Relaxed structures: P63/mmc Nb2AlC(10-10) on Fm-3m SrTe(100)

3 cells of Nb2AlC(10-10) on 6 of SrTe(100), with [1-210] along [011]; the film is strained by +1.8% and +1.7% in the plane and −0.7% along its normal. The learned potential PET-MAD placed the film on the substrate, for up to three pairs of terminations. DFT then relaxed up to 6 Å on each side of the interface, with the rest of the substrate held and the rest of the film rigid, and the same atoms of each slab alone.

The interface (30 Al, 30 C, 60 Nb, 36 Sr and 36 Te atoms), relaxed in r2SCAN+rVV10:
192
Lattice="9.446 0 0 0 14.169 0 0 0 46.08" pbc="T T F"
Te 0.004 0.004 7.108
Te 4.727 0.004 7.108
Te 0.004 4.727 7.108
Te 4.727 4.727 7.108
Te 0.004 9.45 7.108
Te 4.727 9.45 7.108
Sr 2.368 2.364 7.234
Sr 7.091 2.364 7.234
Sr 2.368 7.087 7.234
Sr 7.091 7.087 7.234
Sr 2.368 11.81 7.234
Sr 7.091 11.81 7.234
Sr 0.007 0.005 10.45
Sr 4.73 0.005 10.45
Sr 0.007 4.728 10.45
Sr 4.73 4.728 10.45
Sr 0.007 9.45 10.45
Sr 4.73 9.45 10.45
Te 2.365 2.365 10.493
Te 7.088 2.365 10.493
Te 2.365 7.089 10.493
Te 7.088 7.089 10.493
Te 2.365 11.812 10.493
Te 7.088 11.812 10.493
Te 0 0 13.8
Te 4.723 0 13.8
Sr 2.361 2.361 13.8
Sr 7.085 2.361 13.8
Te 0 4.723 13.8
Te 4.723 4.723 13.8
Sr 2.361 7.085 13.8
Sr 7.085 7.085 13.8
Te 0 9.446 13.8
Te 4.723 9.446 13.8
Sr 2.361 11.807 13.8
Sr 7.085 11.807 13.8
Sr 0 0 17.139
Sr 4.723 0 17.139
Te 2.361 2.361 17.139
Te 7.085 2.361 17.139
Sr 0 4.723 17.139
Sr 4.723 4.723 17.139
Te 2.361 7.085 17.139
Te 7.085 7.085 17.139
Sr 0 9.446 17.139
Sr 4.723 9.446 17.139
Te 2.361 11.807 17.139
Te 7.085 11.807 17.139
Sr 2.361 2.307 20.35
Sr 7.084 2.305 20.448
Te 4.745 4.721 20.358
Te 9.422 4.721 20.358
Sr 2.361 7.135 20.351
Sr 7.084 7.137 20.448
Te 4.732 9.453 20.562
Te 9.436 9.453 20.562
Sr 2.361 11.805 20.607
Sr 7.084 11.805 20.619
Te 4.732 14.157 20.562
Te 9.436 14.157 20.562
Te 2.36 2.26 23.505
Sr 0.12 4.719 23.523
Sr 4.601 4.719 23.524
Te 2.36 7.178 23.506
Te 7.083 2.364 23.909
Te 7.083 7.074 23.909
Te 7.083 11.804 24.044
Sr 0.059 9.51 24.093
Sr 4.661 9.509 24.094
Te 2.36 11.803 24.061
Sr 0.059 14.097 24.091
Sr 4.662 14.097 24.092
Nb 2.359 2.377 26.323
Al 7.083 4.717 26.33
Nb 2.359 7.057 26.325
Nb 5.563 2.434 26.491
Nb 8.601 2.433 26.49
Al 0.818 4.717 26.469
Al 3.898 4.717 26.469
Nb 5.563 7 26.492
Nb 8.601 7.001 26.491
C 0.77 1.058 26.972
C 3.948 1.058 26.972
C 0.77 8.377 26.972
C 3.948 8.376 26.972
C 7.082 1.045 27.095
C 7.082 8.389 27.096
Nb 2.359 9.476 27.972
Nb 5.505 9.481 28.025
Nb 8.659 9.482 28.025
Nb 2.359 14.128 27.972
Nb 5.505 14.122 28.024
Nb 8.659 14.122 28.024
Al 2.358 4.718 28.649
Al 5.55 4.718 28.565
Al 8.615 4.718 28.566
Nb 0.792 2.411 28.926
Nb 3.926 2.412 28.926
Nb 0.792 7.024 28.926
Nb 3.926 7.023 28.926
Al 0.795 11.801 28.869
Al 3.923 11.801 28.869
Al 7.082 11.801 28.891
Nb 7.082 2.403 28.984
Nb 7.082 7.032 28.984
C 2.359 1.118 29.788
C 5.495 1.122 29.809
C 8.668 1.122 29.809
C 2.359 8.317 29.788
C 5.496 8.313 29.809
C 8.668 8.313 29.809
Nb 0.789 9.525 30.701
Nb 3.929 9.525 30.701
Nb 7.082 9.532 30.713
Nb 0.789 14.078 30.7
Nb 3.929 14.078 30.699
Nb 7.082 14.071 30.712
Al 0.759 4.716 30.888
Al 3.959 4.716 30.887
Al 7.082 4.716 30.892
Nb 2.358 2.42 31.573
Nb 5.506 2.42 31.573
Nb 8.655 2.42 31.573
Nb 2.36 7.013 31.571
Nb 5.509 7.013 31.571
Nb 8.657 7.013 31.571
Al 2.358 11.801 31.558
Al 5.507 11.801 31.558
Al 8.655 11.801 31.558
C 0.785 1.174 32.454
C 3.933 1.174 32.454
C 7.082 1.174 32.454
C 0.785 8.259 32.454
C 3.933 8.259 32.454
C 7.082 8.259 32.454
Al 2.359 4.717 33.35
Al 5.508 4.717 33.35
Al 8.656 4.717 33.35
Nb 2.358 9.504 33.339
Nb 5.506 9.504 33.339
Nb 8.655 9.504 33.339
Nb 2.36 14.097 33.335
Nb 5.509 14.097 33.335
Nb 8.658 14.097 33.335
Nb 0.784 2.433 34.212
Nb 3.933 2.433 34.212
Nb 7.082 2.433 34.212
Nb 0.784 6.999 34.21
Nb 3.933 6.999 34.21
Nb 7.082 6.999 34.21
Al 0.781 11.799 34.182
Al 3.93 11.799 34.182
Al 7.079 11.799 34.182
C 2.36 1.196 35.084
C 5.509 1.196 35.084
C 8.657 1.196 35.084
C 2.36 8.235 35.085
C 5.508 8.235 35.085
C 8.657 8.235 35.085
Al 0.785 4.715 35.949
Al 3.933 4.715 35.949
Al 7.082 4.715 35.949
Nb 0.786 9.514 35.967
Nb 3.935 9.514 35.967
Nb 7.084 9.514 35.967
Nb 0.788 14.084 35.958
Nb 3.937 14.084 35.958
Nb 7.086 14.084 35.958
Al 2.36 11.797 36.712
Al 5.509 11.797 36.712
Al 8.658 11.797 36.712
Nb 2.359 2.363 36.862
Nb 5.508 2.363 36.862
Nb 8.657 2.363 36.862
Nb 2.36 7.059 36.859
Nb 5.508 7.059 36.859
Nb 8.657 7.059 36.859
C 0.785 1.28 37.862
C 3.933 1.28 37.862
C 7.082 1.28 37.862
C 0.785 8.14 37.86
C 3.933 8.14 37.86
C 7.082 8.14 37.86
Nb 2.362 9.498 38.419
Nb 5.511 9.498 38.419
Nb 8.66 9.498 38.419
Nb 2.362 14.093 38.417
Nb 5.511 14.093 38.417
Nb 8.66 14.093 38.417
Al 0.784 11.793 39.022
Al 3.933 11.793 39.022
Al 7.082 11.793 39.022

The strained slab of P63/mmc Nb2AlC(10-10) alone (30 Al, 30 C and 60 Nb atoms), relaxed in r2SCAN+rVV10:
120
Lattice="9.446 0 0 0 14.169 0 0 0 26.88" pbc="T T F"
Al 0.784 4.717 6.663
Al 3.933 4.717 6.663
Al 7.082 4.717 6.663
Nb 2.358 2.484 7.474
Nb 5.507 2.485 7.474
Nb 8.656 2.484 7.474
Nb 2.358 6.949 7.474
Nb 5.507 6.949 7.474
Nb 8.656 6.949 7.474
C 0.784 1.11 8.029
C 3.933 1.11 8.029
C 7.082 1.11 8.029
C 0.784 8.324 8.029
C 3.933 8.324 8.029
C 7.081 8.324 8.029
Nb 2.358 9.453 8.992
Nb 5.507 9.453 8.992
Nb 8.656 9.453 8.992
Nb 2.358 14.15 8.992
Nb 5.507 14.15 8.992
Nb 8.655 14.15 8.992
Al 2.357 4.718 9.209
Al 5.506 4.718 9.209
Al 8.655 4.718 9.209
Al 0.784 11.801 9.844
Al 3.933 11.801 9.844
Al 7.081 11.801 9.844
Nb 0.783 2.414 9.951
Nb 3.932 2.414 9.951
Nb 7.081 2.414 9.951
Nb 0.784 7.021 9.951
Nb 3.933 7.021 9.951
Nb 7.082 7.021 9.951
C 2.358 1.126 10.792
C 5.506 1.126 10.792
C 8.655 1.126 10.792
C 2.358 8.309 10.791
C 5.507 8.309 10.791
C 8.656 8.309 10.791
Al 0.784 4.717 11.725
Al 3.932 4.717 11.725
Al 7.081 4.717 11.725
Nb 0.784 9.53 11.691
Nb 3.932 9.53 11.691
Nb 7.081 9.53 11.691
Nb 0.783 14.074 11.69
Nb 3.932 14.074 11.69
Nb 7.081 14.074 11.69
Al 2.357 11.802 12.544
Al 5.506 11.802 12.544
Al 8.655 11.802 12.544
Nb 2.357 2.421 12.559
Nb 5.506 2.421 12.559
Nb 8.654 2.421 12.559
Nb 2.359 7.013 12.557
Nb 5.508 7.013 12.557
Nb 8.656 7.013 12.557
C 0.784 1.175 13.44
C 3.933 1.175 13.44
C 7.081 1.175 13.44
C 0.784 8.259 13.44
C 3.932 8.259 13.44
C 7.081 8.259 13.44
Al 2.358 4.718 14.336
Al 5.507 4.718 14.336
Al 8.655 4.718 14.336
Nb 2.357 9.505 14.325
Nb 5.505 9.505 14.325
Nb 8.654 9.505 14.325
Nb 2.359 14.098 14.321
Nb 5.508 14.098 14.321
Nb 8.657 14.098 14.321
Nb 0.783 2.434 15.198
Nb 3.932 2.434 15.198
Nb 7.081 2.434 15.198
Nb 0.784 7 15.196
Nb 3.932 7 15.196
Nb 7.081 7 15.196
Al 0.78 11.8 15.168
Al 3.929 11.8 15.168
Al 7.078 11.8 15.168
C 2.359 1.196 16.07
C 5.508 1.196 16.07
C 8.656 1.196 16.07
C 2.359 8.236 16.071
C 5.507 8.236 16.071
C 8.656 8.236 16.071
Al 0.784 4.715 16.935
Al 3.933 4.715 16.935
Al 7.081 4.715 16.935
Nb 0.788 14.085 16.944
Nb 3.936 14.085 16.944
Nb 7.085 14.085 16.944
Nb 0.786 9.515 16.953
Nb 3.934 9.515 16.953
Nb 7.083 9.515 16.953
Al 2.359 11.798 17.698
Al 5.508 11.798 17.698
Al 8.657 11.798 17.698
Nb 2.359 2.364 17.848
Nb 5.507 2.364 17.848
Nb 8.656 2.364 17.848
Nb 2.359 7.059 17.845
Nb 5.508 7.059 17.845
Nb 8.656 7.059 17.845
C 0.784 1.281 18.848
C 3.932 1.281 18.848
C 7.081 1.281 18.848
C 0.784 8.141 18.846
C 3.933 8.141 18.846
C 7.081 8.141 18.846
Nb 2.361 9.499 19.405
Nb 5.51 9.499 19.405
Nb 8.659 9.499 19.405
Nb 2.362 14.094 19.403
Nb 5.51 14.094 19.403
Nb 8.659 14.094 19.403
Al 0.783 11.794 20.008
Al 3.932 11.794 20.008
Al 7.081 11.794 20.008
